Relaxed point defects in ReOs (Pmma)

Each is one defect in a periodic cell, named by the atoms that it adds and removes. Nearby atoms may have rearranged, and its site needn't be the most stable one. Unless it was free, the lattice is the bulk crystal's, which may come from another functional.

Cu in place of one Re atom (CuOs24Re23), relaxed in r2SCAN:
48
Lattice="0 0 9.5351 0 -8.2678 -4.7676 8.7196 0 4.7676" pbc="T T T"
Cu 1.095 -8.265 -3.963
Os 1.095 -6.872 -1.575
Os 1.095 -4.13 -1.57
Re 3.267 -8.265 -0.793
Re 3.276 -5.503 -0.785
Re 1.096 -8.265 0.796
Re 5.412 -8.265 0.786
Re 1.095 -5.513 0.787
Re 5.478 -5.513 0.802
Re 1.095 -2.772 0.81
Os 3.273 -6.885 1.572
Os 7.633 -6.911 1.567
Os 3.276 -4.141 1.578
Os 3.277 -1.351 1.567
Os 1.095 -6.902 3.194
Os 5.455 -6.891 3.184
Os 1.095 -4.132 3.197
Os 5.455 -4.131 3.201
Os 1.095 -1.39 3.193
Os 5.454 -1.371 3.184
Re 3.296 -8.265 3.994
Re 7.643 -8.265 3.974
Re 3.271 -5.51 3.976
Re 7.633 -5.503 3.982
Re 3.276 -2.759 3.982
Re 7.639 -2.752 3.976
Re 5.498 -8.265 5.553
Re 1.095 -5.49 5.578
Re 5.432 -5.513 5.57
Re 1.095 -2.749 5.555
Re 5.478 -2.749 5.569
Os 3.276 -6.911 6.334
Os 7.637 -6.885 6.339
Os 3.276 -4.121 6.345
Os 7.634 -4.141 6.345
Os 3.273 -1.377 6.339
Os 7.634 -1.351 6.334
Os 5.454 -6.891 7.951
Os 5.455 -4.131 7.968
Os 1.095 -1.36 7.961
Os 5.456 -1.371 7.952
Re 7.638 -5.51 8.743
Re 3.271 -2.751 8.743
Re 7.614 -8.265 8.763
Re 7.634 -2.759 8.75
Re 5.432 -2.749 10.337
Os 7.634 -4.121 11.113
Os 7.637 -1.377 11.107

Cu in place of one Os atom (CuOs23Re24), relaxed in r2SCAN:
48
Lattice="0 0 9.5351 0 -8.2678 -4.7676 8.7196 0 4.7676" pbc="T T T"
Re 1.095 -8.258 -3.978
Cu 1.095 -6.887 -1.588
Os 1.095 -4.145 -1.561
Re 3.296 -8.265 -0.802
Re 3.296 -5.509 -0.802
Re 5.456 -8.262 0.792
Re 1.095 -5.487 0.792
Re 5.456 -5.512 0.792
Re 1.095 -2.757 0.798
Os 3.261 -6.887 1.564
Os 7.639 -6.887 1.598
Os 3.28 -4.131 1.581
Os 3.269 -1.375 1.576
Os 1.095 -6.887 3.195
Os 5.428 -6.887 3.191
Os 1.095 -4.123 3.194
Os 5.468 -4.133 3.203
Os 1.095 -1.361 3.206
Os 5.442 -1.373 3.203
Re 7.614 -8.265 3.966
Re 3.269 -5.505 3.972
Re 7.614 -5.509 3.966
Re 3.277 -2.758 3.979
Re 7.633 -2.748 3.979
Re 5.454 -8.262 5.559
Re 1.095 -5.516 5.558
Re 5.454 -5.512 5.559
Re 5.455 -2.753 5.565
Re 1.095 -2.749 5.566
Re 1.095 -0.019 5.559
Os 7.649 -6.887 6.331
Os 3.269 -4.131 6.343
Os 7.63 -4.131 6.349
Os 3.28 -1.375 6.349
Os 7.641 -1.375 6.343
Os 3.271 -6.887 6.366
Os 5.481 -6.887 7.959
Os 5.442 -4.133 7.971
Os 1.095 -1.383 7.962
Os 5.468 -1.373 7.971
Re 7.641 -5.505 8.74
Re 7.633 -2.759 8.747
Re 3.277 -2.748 8.747
Re 3.269 -0.001 8.74
Re 5.455 -2.753 10.332
Os 7.641 -4.131 11.111
Os 7.63 -1.375 11.117
Re 7.641 -0.001 13.507
